Relaxed structures from a DFT study of the Σ21 (4-21)[11-2] symmetric tilt grain boundary in CsCl-type RhAl

They can include metastable forms and reference structures, such as a clean host or a free molecule. Learned potentials proposed many of the starting structures, and made any amorphous part.

One form of the boundary (72 Al and 72 Rh atoms), relaxed in r2SCAN:
144
Lattice="10.9439 -5.5723 0 3.648 5.5723 0 0 0 24.3165" pbc="T T T"
Al 10.924 -3.237 0.139
Al 7.301 2.309 0.128
Rh 2.433 3.127 0.393
Rh 6.069 -2.462 0.46
Al 4.878 3.929 0.695
Al 8.495 -1.649 0.808
Rh 3.68 -0.869 1.027
Rh 10.925 -0.842 1.115
Al 13.366 -0.049 1.439
Al 6.095 -0.079 1.463
Rh 1.221 0.745 1.612
Rh 8.542 0.726 1.768
Al 3.72 1.542 1.948
Al 10.928 1.538 2.188
Rh 6.104 2.356 2.375
Rh 9.713 -3.191 2.452
Al 12.146 -2.383 2.724
Al 4.91 -2.467 2.859
Rh 3.675 3.928 2.909
Rh 7.345 -1.65 3.083
Al 2.556 -0.87 3.233
Al 9.732 -0.889 3.609
Rh 4.909 -0.01 3.694
Rh 12.167 -0.031 3.721
Al 10.954 -4.753 3.875
Al 7.328 0.804 3.933
Rh 2.493 1.547 3.975
Rh 9.796 1.462 4.486
Al 4.827 2.234 5.128
Al 8.551 -3.254 5.203
Rh 11.04 -2.44 5.213
Al 13.516 -1.622 5.211
Rh 7.333 3.105 5.216
Rh 4.951 4.835 5.226
Al 6.142 -1.634 5.26
Rh 2.529 1.628 6.443
Al 10.984 -4.675 6.548
Al 7.459 0.952 6.532
Rh 12.156 0.086 6.643
Al 9.761 -0.684 6.733
Rh 4.966 0.101 6.73
Al 2.609 -0.769 7.186
Rh 7.395 -1.448 7.393
Rh 3.679 4.031 7.528
Al 4.942 -2.311 7.639
Al 12.15 -2.278 7.678
Rh 9.712 -3.066 7.931
Rh 6.151 2.474 8.068
Al 10.93 1.689 8.16
Al 3.758 1.66 8.473
Rh 8.591 0.901 8.724
Rh 1.24 0.864 8.799
Al 6.14 0.07 8.993
Al 13.372 0.085 8.957
Rh 10.944 -0.702 9.274
Rh 3.71 -0.729 9.411
Al 8.533 -1.505 9.632
Al 4.902 4.05 9.716
Rh 6.117 -2.311 9.985
Rh 2.442 3.251 10.021
Al 10.935 -3.102 10.257
Al 7.335 2.447 10.322
Rh 8.512 -3.898 10.578
Rh 4.908 1.655 10.692
Al 2.456 0.859 11.016
Al 9.738 0.883 10.953
Rh 10.952 -5.51 11.281
Rh 7.309 0.066 11.323
Al 12.153 -0.723 11.549
Al 4.895 -0.747 11.652
Rh 9.717 -1.52 11.893
Rh 6.104 4.033 11.997
Al 7.29 -2.309 12.286
Al 3.668 3.237 12.297
Rh 12.159 -3.127 12.551
Rh 8.523 2.462 12.618
Al 9.714 -3.929 12.853
Al 6.097 1.649 12.966
Rh 10.912 0.869 13.186
Rh 3.667 0.842 13.273
Al 1.226 0.049 13.597
Al 8.496 0.079 13.622
Rh 13.37 -0.745 13.771
Rh 6.05 -0.726 13.926
Al 10.872 -1.542 14.106
Al 3.664 -1.538 14.347
Rh 8.487 -2.356 14.534
Rh 4.879 3.191 14.61
Al 2.446 2.383 14.882
Al 9.682 2.467 15.017
Rh 10.916 -3.928 15.067
Rh 7.246 1.65 15.241
Al 12.036 0.87 15.391
Al 4.859 0.889 15.767
Rh 2.425 0.031 15.879
Rh 9.683 0.01 15.853
Al 3.638 4.753 16.034
Rh 12.099 -1.547 16.133
Al 7.264 -0.804 16.091
Rh 4.796 -1.462 16.644
Al 9.764 -2.234 17.287
Rh 9.641 -4.835 17.384
Rh 7.259 -3.105 17.374
Al 1.076 1.622 17.37
Al 8.45 1.634 17.419
Rh 3.552 2.44 17.371
Al 6.04 3.254 17.361
Rh 12.063 -1.628 18.601
Al 7.133 -0.952 18.691
Al 3.608 4.675 18.706
Rh 2.436 -0.086 18.801
Rh 9.626 -0.101 18.888
Al 4.831 0.684 18.891
Al 11.983 0.769 19.345
Rh 7.197 1.448 19.551
Rh 10.913 -4.031 19.686
Al 2.442 2.278 19.836
Al 9.65 2.311 19.797
Rh 4.88 3.066 20.089
Rh 8.44 -2.474 20.226
Al 3.662 -1.689 20.318
Al 10.834 -1.66 20.631
Rh 6.001 -0.901 20.883
Rh 13.351 -0.864 20.958
Al 1.22 -0.085 21.116
Al 8.451 -0.07 21.151
Rh 3.648 0.702 21.432
Rh 10.882 0.729 21.569
Al 6.059 1.505 21.791
Al 9.69 -4.05 21.874
Rh 8.474 2.311 22.143
Rh 12.15 -3.251 22.179
Al 3.657 3.102 22.415
Al 7.257 -2.447 22.48
Rh 6.08 3.898 22.736
Rh 9.684 -1.655 22.85
Al 4.854 -0.883 23.112
Al 12.136 -0.859 23.175
Rh 3.639 5.51 23.439
Rh 7.283 -0.066 23.481
Al 2.439 0.723 23.707
Al 9.697 0.747 23.81
Rh 4.875 1.52 24.052
Rh 8.488 -4.033 24.156

One form of the boundary (38 Al and 38 Rh atoms), relaxed in r2SCAN:
76
Lattice="3.648 -5.5723 0 3.648 5.5723 0 0 0 25.6409" pbc="T T T"
Rh 5.481 0.452 0.144
Al 4.27 -4.328 0.483
Rh 3.072 2.043 0.803
Al 1.849 -2.73 1.134
Rh 4.273 -1.934 1.441
Al 3.077 4.444 1.759
Rh 1.858 -0.336 2.121
Al 4.276 0.46 2.457
Rh 3.064 -4.319 2.725
Al 1.871 2.051 3.06
Rh 4.302 2.86 3.395
Al 3.081 -1.915 3.761
Rh 5.548 -1.107 3.993
Al 0.64 -0.326 4.496
Rh 3.09 0.484 4.748
Al 5.535 1.25 5.093
Rh 4.293 -3.534 5.213
Al 3.229 2.908 5.664
Rh 1.92 -1.917 6.031
Al 4.42 -1.036 6.224
Al 3.097 -3.644 7.519
Al 1.831 0.184 7.522
Rh 4.289 1.18 7.533
Rh 1.793 2.736 7.517
Rh 6.749 -0.456 8.428
Al 4.245 -1.143 8.831
Rh 1.838 -1.992 9.05
Al 3.158 2.732 9.451
Rh 4.249 -3.639 9.83
Al 5.49 1.145 9.944
Rh 3.04 0.383 10.361
Al 0.601 -0.434 10.652
Rh 5.472 -1.24 11.059
Al 3.021 -2.04 11.307
Rh 4.265 2.74 11.689
Al 1.815 1.942 12.013
Rh 3.01 -4.437 12.345
Al 4.237 0.347 12.628
Rh 1.814 -0.452 12.964
Al 3.026 4.328 13.304
Rh 4.224 -2.043 13.624
Al 5.447 2.73 13.955
Rh 3.023 1.934 14.261
Al 4.219 -4.444 14.58
Rh 5.438 0.336 14.941
Al 3.02 -0.46 15.277
Rh 4.232 4.319 15.546
Al 5.425 -2.051 15.88
Rh 2.993 -2.86 16.215
Al 4.215 1.915 16.581
Rh 1.748 1.107 16.813
Al 6.656 0.326 17.316
Rh 4.206 -0.484 17.568
Al 1.761 -1.25 17.913
Rh 3.003 3.534 18.033
Al 4.066 -2.908 18.484
Rh 5.376 1.917 18.852
Al 2.876 1.036 19.045
Rh 5.503 -2.736 20.338
Al 5.465 -0.184 20.342
Al 4.199 3.644 20.339
Rh 3.007 -1.18 20.354
Rh 0.547 0.456 21.248
Al 3.051 1.143 21.652
Rh 5.458 1.992 21.871
Al 4.138 -2.732 22.272
Rh 3.047 3.639 22.65
Al 1.806 -1.145 22.764
Rh 4.256 -0.383 23.181
Al 6.694 0.434 23.472
Rh 1.824 1.24 23.879
Al 4.274 2.04 24.128
Rh 3.031 -2.74 24.51
Al 5.481 -1.942 24.833
Rh 4.286 4.437 25.165
Al 3.059 -0.347 25.448

One form of the boundary (40 Al and 40 Rh atoms), relaxed in r2SCAN:
80
Lattice="3.648 -5.5723 0 3.648 5.5723 0 0 0 27.0247" pbc="T T T"
Rh 5.425 0.496 0.198
Al 4.206 -4.283 0.517
Rh 2.986 2.089 0.847
Al 1.779 -2.685 1.156
Rh 4.225 -1.883 1.482
Al 3 4.478 1.819
Rh 1.779 -0.303 2.117
Al 4.215 0.508 2.467
Rh 3.008 -4.267 2.79
Al 1.788 2.098 3.145
Rh 4.236 2.888 3.416
Al 3.056 -1.886 3.735
Rh 5.443 -1.061 4.076
Al 0.602 -0.259 4.411
Rh 3.052 0.527 4.722
Al 5.426 1.328 5.187
Rh 4.232 -3.47 5.423
Al 3.02 2.883 5.642
Rh 1.901 -1.813 5.92
Al 4.256 -1.002 6.538
Rh 6.707 -0.296 6.6
Al 1.924 0.471 7.19
Rh 1.9 2.851 7.893
Al 4.308 3.496 7.903
Al 3.136 -3.632 7.969
Rh 4.39 1.025 8.375
Rh 6.747 -0.453 9.293
Al 4.309 -1.233 9.467
Rh 1.942 -2.089 9.894
Al 3.088 2.632 10.121
Rh 4.305 -3.651 10.429
Al 5.5 1.131 10.737
Rh 3.109 0.299 11.112
Al 0.695 -0.463 11.401
Rh 5.55 -1.279 11.789
Al 3.143 -2.098 12.083
Rh 4.309 2.697 12.431
Al 1.871 1.896 12.681
Rh 3.099 -4.47 13.051
Al 4.3 0.303 13.344
Rh 1.871 -0.496 13.71
Al 3.089 4.283 14.03
Rh 4.31 -2.089 14.359
Al 5.517 2.685 14.668
Rh 3.071 1.883 14.994
Al 4.296 -4.478 15.331
Rh 5.517 0.303 15.629
Al 3.081 -0.508 15.979
Rh 4.287 4.267 16.302
Al 5.508 -2.098 16.657
Rh 3.06 -2.888 16.928
Al 4.24 1.886 17.248
Rh 1.853 1.061 17.588
Al 6.694 0.259 17.923
Rh 4.244 -0.527 18.234
Al 1.869 -1.328 18.7
Rh 3.064 3.47 18.936
Al 4.275 -2.883 19.154
Rh 5.395 1.813 19.432
Rh 0.589 0.296 20.113
Al 3.04 1.002 20.051
Al 5.372 -0.471 20.702
Al 2.988 -3.496 21.416
Rh 5.396 -2.851 21.405
Al 4.159 3.632 21.481
Rh 2.906 -1.025 21.888
Rh 0.549 0.453 22.805
Al 2.987 1.233 22.979
Rh 5.354 2.089 23.407
Al 4.208 -2.632 23.633
Rh 2.991 3.651 23.942
Al 1.795 -1.131 24.249
Rh 4.187 -0.299 24.624
Al 6.601 0.463 24.913
Rh 1.746 1.279 25.301
Al 4.153 2.098 25.596
Rh 2.986 -2.697 25.944
Al 5.425 -1.896 26.194
Rh 4.196 4.47 26.563
Al 2.996 -0.303 26.857

One form of the boundary (38 Al and 38 Rh atoms), relaxed in r2SCAN:
76
Lattice="3.648 -5.5723 0 3.648 5.5723 0 0 0 25.674" pbc="T T T"
Rh 4.188 1.351 0.1
Al 2.986 -3.422 0.431
Rh 5.422 -2.618 0.756
Al 4.201 3.747 1.097
Rh 2.982 -1.032 1.392
Al 5.409 -0.224 1.755
Rh 0.559 0.567 2.043
Al 2.991 1.356 2.415
Rh 5.443 2.166 2.672
Al 4.265 -2.627 3.016
Rh 3.005 3.778 3.337
Al 1.812 -0.982 3.708
Rh 4.272 -0.21 3.987
Al 6.627 0.599 4.465
Rh 1.76 1.369 4.672
Al 4.19 2.137 4.867
Rh 3.114 -2.548 5.188
Al 5.459 -1.756 5.809
Rh 4.246 4.502 5.878
Al 4.364 -4.413 7.149
Rh 3.136 1.96 7.14
Al 5.505 2.595 7.099
Al 3.131 -0.541 7.725
Rh 5.659 0.165 7.697
Rh 4.38 4.258 8.541
Al 5.572 -2.123 8.698
Rh 3.183 -2.904 9.098
Al 4.339 1.808 9.375
Rh 1.903 1.053 9.666
Al 6.753 0.271 9.991
Rh 4.329 -0.547 10.314
Al 1.917 -1.331 10.682
Rh 3.115 3.433 11.029
Al 4.355 -2.949 11.322
Rh 5.545 1.832 11.656
Al 3.103 1.037 11.94
Rh 0.674 0.244 12.298
Al 5.528 -0.556 12.605
Rh 3.108 -1.351 12.937
Al 4.31 3.422 13.268
Rh 1.874 2.618 13.593
Al 3.095 -3.747 13.934
Rh 4.313 1.032 14.229
Al 1.887 0.224 14.592
Rh 6.737 -0.567 14.88
Al 4.305 -1.356 15.252
Rh 1.852 -2.166 15.509
Al 3.031 2.627 15.853
Rh 4.291 -3.778 16.174
Al 5.484 0.982 16.545
Rh 3.024 0.21 16.824
Al 0.669 -0.599 17.302
Rh 5.536 -1.369 17.509
Al 3.106 -2.137 17.704
Rh 4.182 2.548 18.025
Al 1.837 1.756 18.646
Rh 3.05 -4.502 18.715
Al 1.791 -2.595 19.936
Rh 4.16 -1.96 19.977
Al 2.932 4.413 19.986
Rh 1.637 -0.165 20.534
Al 4.165 0.541 20.562
Rh 2.916 -4.258 21.378
Al 1.723 2.123 21.535
Rh 4.113 2.904 21.935
Al 2.957 -1.808 22.212
Rh 5.393 -1.053 22.503
Al 0.543 -0.271 22.828
Rh 2.967 0.547 23.151
Al 5.378 1.331 23.519
Rh 4.181 -3.433 23.866
Al 2.94 2.949 24.159
Rh 1.751 -1.832 24.493
Al 4.193 -1.037 24.777
Rh 6.622 -0.244 25.135
Al 1.768 0.556 25.442

The cleaved cell (72 Al and 72 Rh atoms), relaxed in r2SCAN:
144
Lattice="10.9439 -5.5723 0 3.648 5.5723 0 0 0 37.3165" pbc="T T F"
Rh 2.447 1.587 6.926
Al 11.033 -4.732 7.146
Al 7.21 0.809 7.205
Rh 4.901 0.093 7.532
Rh 12.25 0.059 7.521
Al 2.5 -0.751 7.693
Al 9.816 -0.724 7.737
Rh 7.42 -1.44 8.107
Rh 3.774 4.067 8.077
Al 12.238 -2.281 8.273
Al 4.977 -2.239 8.291
Rh 9.835 -3.068 8.664
Rh 6.225 2.519 8.689
Al 11.017 1.729 8.817
Al 3.764 1.711 8.995
Rh 8.622 0.962 9.32
Rh 1.3 0.897 9.394
Al 13.457 0.075 9.633
Al 6.145 0.096 9.671
Rh 10.987 -0.683 10
Rh 3.698 -0.698 10.053
Al 8.559 -1.482 10.276
Al 4.921 4.066 10.296
Rh 6.142 -2.289 10.647
Rh 2.484 3.267 10.651
Al 10.983 -3.089 10.909
Al 7.351 2.487 10.948
Rh 8.545 -3.884 11.258
Rh 4.922 1.682 11.313
Al 2.493 0.881 11.633
Al 9.759 0.909 11.583
Rh 0.063 0.085 11.907
Rh 7.338 0.099 11.96
Al 12.197 -0.704 12.213
Al 4.909 -0.718 12.273
Rh 9.741 -1.497 12.546
Rh 6.123 4.054 12.631
Al 7.317 -2.288 12.93
Al 3.702 3.253 12.927
Rh 12.192 -3.108 13.197
Rh 8.544 2.487 13.255
Al 9.744 -3.908 13.497
Al 6.116 1.673 13.587
Rh 10.931 0.889 13.838
Rh 3.691 0.861 13.913
Al 1.259 0.066 14.236
Al 8.52 0.101 14.26
Rh 13.408 -0.726 14.409
Rh 6.072 -0.703 14.563
Al 10.897 -1.521 14.748
Al 3.685 -1.519 14.974
Rh 8.512 -2.335 15.181
Rh 4.903 3.208 15.249
Al 2.474 2.396 15.521
Al 9.701 2.487 15.65
Rh 10.94 -3.913 15.71
Rh 7.266 1.671 15.873
Al 12.057 0.889 16.029
Al 4.883 0.903 16.4
Rh 2.45 0.044 16.52
Rh 9.705 0.03 16.496
Al 7.284 -0.784 16.729
Al 3.667 4.767 16.677
Rh 12.129 -1.534 16.767
Rh 4.817 -1.45 17.283
Al 9.773 -2.227 17.894
Rh 9.654 -4.829 18.024
Rh 7.268 -3.101 18.007
Al 1.086 1.628 18.008
Rh 3.562 2.444 18.012
Al 6.05 3.26 17.979
Al 8.452 1.643 18.054
Rh 12.057 -1.63 19.237
Al 7.103 -0.953 19.321
Al 3.598 4.669 19.348
Rh 2.423 -0.091 19.443
Rh 9.608 -0.107 19.52
Al 4.818 0.681 19.524
Al 11.965 0.768 19.967
Rh 7.181 1.447 20.186
Rh 10.908 -4.035 20.329
Al 9.637 2.307 20.429
Al 2.434 2.272 20.473
Rh 4.865 3.062 20.735
Rh 8.425 -2.478 20.851
Al 3.645 -1.694 20.958
Al 10.821 -1.665 21.261
Rh 5.979 -0.901 21.517
Rh 13.339 -0.872 21.6
Al 1.206 -0.091 21.757
Al 8.433 -0.073 21.78
Rh 3.624 0.697 22.08
Rh 10.867 0.722 22.196
Al 6.031 1.503 22.435
Al 9.677 -4.057 22.499
Rh 12.141 -3.259 22.828
Rh 8.456 2.311 22.769
Al 7.243 -2.45 23.094
Al 3.641 3.091 23.062
Rh 6.053 3.896 23.381
Rh 9.669 -1.663 23.471
Al 4.82 -0.877 23.755
Al 12.124 -0.872 23.812
Rh 7.261 -0.068 24.099
Rh 3.63 5.499 24.093
Al 2.415 0.718 24.38
Al 9.678 0.736 24.438
Rh 4.834 1.513 24.706
Rh 8.476 -4.043 24.758
Al 7.277 2.313 25.047
Al 10.931 -3.257 25.074
Rh 6.056 -2.45 25.379
Rh 2.426 3.113 25.385
Al 8.485 -1.646 25.743
Al 4.858 3.911 25.676
Rh 3.631 -0.865 26.005
Rh 10.918 -0.866 26.05
Al 6.064 -0.061 26.391
Al 13.354 -0.061 26.394
Rh 1.202 0.721 26.652
Rh 8.506 0.733 26.687
Al 3.635 1.519 27.027
Al 10.932 1.538 27.041
Rh 9.712 -3.233 27.306
Rh 6.059 2.329 27.267
Al 4.858 -2.453 27.658
Al 12.176 -2.476 27.676
Rh 3.661 3.923 27.911
Rh 7.341 -1.591 28.008
Al 2.476 -0.837 28.326
Al 9.737 -0.822 28.494
Rh 4.94 -0.032 28.637
Rh 12.203 -0.048 28.641
Al 10.956 -4.829 29.035
Al 7.337 0.785 29.042
Rh 2.488 1.52 29.236
Rh 9.785 1.579 29.214
Al 8.538 -3.281 29.576
Al 4.86 2.274 29.627
Rh 10.965 -2.492 29.788
Rh 7.261 3.116 29.79
Al 5.923 -1.747 30.121
Al 13.396 -1.712 30.166
Rh 4.805 4.614 30.39
